Relaxed structures from a DFT study of ZnO (P63mc); wurtzite structure, in shear on (11-20) along [0001]

They can include metastable forms, forms that only their symmetry keeps from distorting, and reference structures, such as a clean host or a free molecule. Many lattices were held, and may come from another functional.

The crystal (ZnO), relaxed in r2SCAN with its shear strain held at 1.4% and its other strains free:
{"group": "Cc", "cell": {"a": 3.24, "b": 5.612, "c": 5.217, "beta": 90.8}, "sites": [["O", "4a", 0.4987, 0.1666, 0.8784], ["Zn", "4a", 0.0013, 0.3333, 0.9986]]}

The crystal (ZnO), relaxed in r2SCAN with its shear strain held at 3.5% and its other strains free:
{"group": "Cc", "cell": {"a": 3.239, "b": 5.613, "c": 5.217, "beta": 92.01}, "sites": [["O", "4a", 0.4968, 0.1665, 0.8784], ["Zn", "4a", 0.0032, 0.3332, 0.9986]]}

The crystal (ZnO), relaxed in r2SCAN with its shear strain held at 7% and its other strains free:
{"group": "Cc", "cell": {"a": 3.237, "b": 5.616, "c": 5.218, "beta": 94.02}, "sites": [["O", "4a", 0.4934, 0.1657, 0.8782], ["Zn", "4a", 0.0066, 0.3329, 0.9988]]}

The crystal (ZnO), relaxed in r2SCAN with its shear strain held at 10.5% and its other strains free:
{"group": "Cc", "cell": {"a": 3.234, "b": 5.622, "c": 5.219, "beta": 96.04}, "sites": [["O", "4a", 0.49, 0.1647, 0.8778], ["Zn", "4a", 0.01, 0.3326, 0.9992]]}

The crystal (ZnO), relaxed in r2SCAN with its shear strain held at 14% and its other strains free:
{"group": "Cc", "cell": {"a": 3.23, "b": 5.63, "c": 5.222, "beta": 98.07}, "sites": [["O", "4a", 0.4865, 0.1631, 0.8773], ["Zn", "4a", 0.0135, 0.332, 0.9997]]}

The crystal (ZnO), relaxed in r2SCAN with its shear strain held at 17.5% and its other strains free:
{"group": "Cc", "cell": {"a": 3.223, "b": 5.641, "c": 5.226, "beta": 100.13}, "sites": [["O", "4a", 0.4829, 0.161, 0.8766], ["Zn", "4a", 0.0171, 0.3312, 0.0004]]}

The crystal (ZnO), relaxed in r2SCAN with its shear strain held at 21% and its other strains free:
{"group": "Cc", "cell": {"a": 3.212, "b": 5.657, "c": 5.233, "beta": 102.23}, "sites": [["O", "4a", 0.4791, 0.1581, 0.8757], ["Zn", "4a", 0.0209, 0.3302, 0.0013]]}

The crystal (ZnO), relaxed in r2SCAN with its shear strain held at 24.5% and its other strains free:
{"group": "Cc", "cell": {"a": 3.196, "b": 5.675, "c": 5.245, "beta": 104.38}, "sites": [["O", "4a", 0.4747, 0.155, 0.8742], ["Zn", "4a", 0.0253, 0.3294, 0.0028]]}

The crystal (ZnO), relaxed in r2SCAN with its shear strain held at 28% and its other strains free:
{"group": "Cc", "cell": {"a": 3.172, "b": 5.701, "c": 5.267, "beta": 106.62}, "sites": [["O", "4a", 0.4694, 0.1517, 0.8721], ["Zn", "4a", 0.0306, 0.3294, 0.0049]]}

The crystal (ZnO), relaxed in r2SCAN with its shear strain held at 31.5% and its other strains free:
{"group": "Cc", "cell": {"a": 3.119, "b": 5.731, "c": 5.216, "beta": 105.31}, "sites": [["O", "4a", 0.1567, 0.1021, 0.8676], ["Zn", "4a", 0.2203, 0.4194, 0.0094]]}

The crystal (ZnO), relaxed in r2SCAN with its shear strain held at 35% and its other strains free:
{"group": "Cc", "cell": {"a": 2.949, "b": 5.818, "c": 5.058, "beta": 99.95}, "sites": [["O", "4a", 0.2275, 0.117, 0.8275], ["Zn", "4a", 0.1495, 0.3877, 0.0495]]}

The crystal (ZnO), relaxed in r2SCAN with its shear strain held at 29.4% and its other strains free:
{"group": "Cc", "cell": {"a": 3.155, "b": 5.712, "c": 5.274, "beta": 107.2}, "sites": [["O", "4a", 0.1541, 0.0998, 0.8707], ["Zn", "4a", 0.2229, 0.4204, 0.0063]]}

The crystal (ZnO), relaxed in PBEsol with its shear strain held at 1.4% and its other strains free:
{"group": "Cc", "cell": {"a": 3.231, "b": 5.597, "c": 5.217, "beta": 90.8}, "sites": [["O", "4a", 0.4987, 0.1666, 0.878], ["Zn", "4a", 0.0013, 0.3333, 0.999]]}

The crystal (ZnO), relaxed in PBEsol with its shear strain held at 3.5% and its other strains free:
{"group": "Cc", "cell": {"a": 3.231, "b": 5.598, "c": 5.217, "beta": 92.01}, "sites": [["O", "4a", 0.4967, 0.1665, 0.8779], ["Zn", "4a", 0.0033, 0.3333, 0.9991]]}

The crystal (ZnO), relaxed in PBEsol with its shear strain held at 7% and its other strains free:
{"group": "Cc", "cell": {"a": 3.23, "b": 5.602, "c": 5.216, "beta": 94.02}, "sites": [["O", "4a", 0.4933, 0.1657, 0.8778], ["Zn", "4a", 0.0067, 0.3328, 0.9992]]}

The crystal (ZnO), relaxed in PBEsol with its shear strain held at 10.5% and its other strains free:
{"group": "Cc", "cell": {"a": 3.227, "b": 5.608, "c": 5.216, "beta": 96.03}, "sites": [["O", "4a", 0.4899, 0.1644, 0.8775], ["Zn", "4a", 0.0101, 0.3322, 0.9995]]}

The crystal (ZnO), relaxed in PBEsol with its shear strain held at 14% and its other strains free:
{"group": "Cc", "cell": {"a": 3.224, "b": 5.617, "c": 5.214, "beta": 98.07}, "sites": [["O", "4a", 0.4864, 0.1627, 0.8772], ["Zn", "4a", 0.0136, 0.3314, 0.9998]]}

The crystal (ZnO), relaxed in PBEsol with its shear strain held at 17.5% and its other strains free:
{"group": "Cc", "cell": {"a": 3.218, "b": 5.629, "c": 5.213, "beta": 100.12}, "sites": [["O", "4a", 0.4829, 0.1605, 0.8768], ["Zn", "4a", 0.0171, 0.3305, 0.0002]]}

The crystal (ZnO), relaxed in PBEsol with its shear strain held at 21% and its other strains free:
{"group": "Cc", "cell": {"a": 3.211, "b": 5.646, "c": 5.214, "beta": 102.2}, "sites": [["O", "4a", 0.4791, 0.1577, 0.8761], ["Zn", "4a", 0.0209, 0.3294, 0.0009]]}

The crystal (ZnO), relaxed in PBEsol with its shear strain held at 24.5% and its other strains free:
{"group": "Cc", "cell": {"a": 3.197, "b": 5.668, "c": 5.221, "beta": 104.34}, "sites": [["O", "4a", 0.475, 0.1546, 0.875], ["Zn", "4a", 0.025, 0.3286, 0.002]]}

The crystal (ZnO), relaxed in PBEsol with its shear strain held at 28% and its other strains free:
{"group": "Cc", "cell": {"a": 3.171, "b": 5.695, "c": 5.241, "beta": 106.58}, "sites": [["O", "4a", 0.4696, 0.1511, 0.8729], ["Zn", "4a", 0.0304, 0.3285, 0.0041]]}

The crystal (ZnO), relaxed in PBEsol with its shear strain held at 31.5% and its other strains free:
{"group": "Cc", "cell": {"a": 3.129, "b": 5.729, "c": 5.189, "beta": 105.79}, "sites": [["O", "4a", 0.1571, 0.1025, 0.8694], ["Zn", "4a", 0.2199, 0.4205, 0.0076]]}

The crystal (ZnO), relaxed in PBEsol with its shear strain held at 35% and its other strains free:
{"group": "Cc", "cell": {"a": 2.954, "b": 5.831, "c": 5.027, "beta": 100.38}, "sites": [["O", "4a", 0.2296, 0.1177, 0.8276], ["Zn", "4a", 0.1474, 0.3866, 0.0494]]}

The crystal (ZnO), relaxed in PBEsol with its shear strain held at 33.25% and its other strains free:
{"group": "Cc", "cell": {"a": 3.084, "b": 5.757, "c": 5.141, "beta": 103.82}, "sites": [["O", "4a", 0.1602, 0.1044, 0.8659], ["Zn", "4a", 0.2168, 0.4184, 0.0111]]}

The crystal (ZnO), relaxed in PBEsol with its shear strain held at 32.37% and its other strains free:
{"group": "Cc", "cell": {"a": 3.112, "b": 5.742, "c": 5.165, "beta": 104.93}, "sites": [["O", "4a", 0.1584, 0.1034, 0.868], ["Zn", "4a", 0.2186, 0.4197, 0.009]]}

The crystal (ZnO), relaxed in PBEsol with its shear strain held at 30.27% and its other strains free:
{"group": "Cc", "cell": {"a": 3.15, "b": 5.716, "c": 5.227, "beta": 106.87}, "sites": [["O", "4a", 0.1556, 0.1011, 0.871], ["Zn", "4a", 0.2214, 0.4211, 0.006]]}

The crystal (ZnO), relaxed in RPBE with its shear strain held at 1.4% and its other strains free:
{"group": "Cc", "cell": {"a": 3.32, "b": 5.75, "c": 5.356, "beta": 90.8}, "sites": [["O", "4a", 0.4988, 0.1666, 0.8781], ["Zn", "4a", 0.0012, 0.3334, 0.9989]]}

The crystal (ZnO), relaxed in RPBE with its shear strain held at 3.5% and its other strains free:
{"group": "Cc", "cell": {"a": 3.32, "b": 5.752, "c": 5.356, "beta": 92.01}, "sites": [["O", "4a", 0.4971, 0.1665, 0.8781], ["Zn", "4a", 0.0029, 0.3334, 0.9989]]}

The crystal (ZnO), relaxed in RPBE with its shear strain held at 7% and its other strains free:
{"group": "Cc", "cell": {"a": 3.318, "b": 5.753, "c": 5.354, "beta": 94.02}, "sites": [["O", "4a", 0.4942, 0.1659, 0.878], ["Zn", "4a", 0.0058, 0.3331, 0.999]]}

The crystal (ZnO), relaxed in RPBE with its shear strain held at 10.5% and its other strains free:
{"group": "Cc", "cell": {"a": 3.318, "b": 5.76, "c": 5.355, "beta": 96.03}, "sites": [["O", "4a", 0.4913, 0.165, 0.8779], ["Zn", "4a", 0.0087, 0.3328, 0.9991]]}

The crystal (ZnO), relaxed in RPBE with its shear strain held at 14% and its other strains free:
{"group": "Cc", "cell": {"a": 3.316, "b": 5.767, "c": 5.355, "beta": 98.06}, "sites": [["O", "4a", 0.4883, 0.1636, 0.8776], ["Zn", "4a", 0.0117, 0.3325, 0.9994]]}

The crystal (ZnO), relaxed in RPBE with its shear strain held at 17.5% and its other strains free:
{"group": "Cc", "cell": {"a": 3.314, "b": 5.778, "c": 5.357, "beta": 100.1}, "sites": [["O", "4a", 0.4853, 0.1619, 0.8773], ["Zn", "4a", 0.0147, 0.332, 0.9997]]}

The crystal (ZnO), relaxed in RPBE with its shear strain held at 21% and its other strains free:
{"group": "Cc", "cell": {"a": 3.31, "b": 5.793, "c": 5.36, "beta": 102.16}, "sites": [["O", "4a", 0.4822, 0.1597, 0.8768], ["Zn", "4a", 0.0178, 0.3315, 0.0002]]}

The crystal (ZnO), relaxed in RPBE with its shear strain held at 24.5% and its other strains free:
{"group": "Cc", "cell": {"a": 3.302, "b": 5.811, "c": 5.367, "beta": 104.26}, "sites": [["O", "4a", 0.4789, 0.157, 0.876], ["Zn", "4a", 0.0211, 0.3311, 0.001]]}

The crystal (ZnO), relaxed in RPBE with its shear strain held at 28% and its other strains free:
{"group": "Cc", "cell": {"a": 3.29, "b": 5.834, "c": 5.38, "beta": 106.41}, "sites": [["O", "4a", 0.4754, 0.1542, 0.8749], ["Zn", "4a", 0.0246, 0.331, 0.0021]]}

The crystal (ZnO), relaxed in RPBE with its shear strain held at 35% and its other strains free:
{"group": "Cc", "cell": {"a": 3.212, "b": 5.907, "c": 5.245, "beta": 103.6}, "sites": [["O", "4a", 0.1556, 0.1023, 0.8689], ["Zn", "4a", 0.2214, 0.4161, 0.0081]]}

The crystal (ZnO), relaxed in RPBE with its shear strain held at 31.5% and its other strains free:
{"group": "Cc", "cell": {"a": 3.265, "b": 5.864, "c": 5.349, "beta": 106.65}, "sites": [["O", "4a", 0.1521, 0.099, 0.8727], ["Zn", "4a", 0.2249, 0.4184, 0.0043]]}

The crystal (ZnO), relaxed in RPBE with its shear strain held at 38.5% and its other strains free:
{"group": "Cc", "cell": {"a": 3.027, "b": 6.03, "c": 5.093, "beta": 97.61}, "sites": [["O", "4a", 0.2212, 0.1157, 0.829], ["Zn", "4a", 0.1558, 0.3872, 0.048]]}
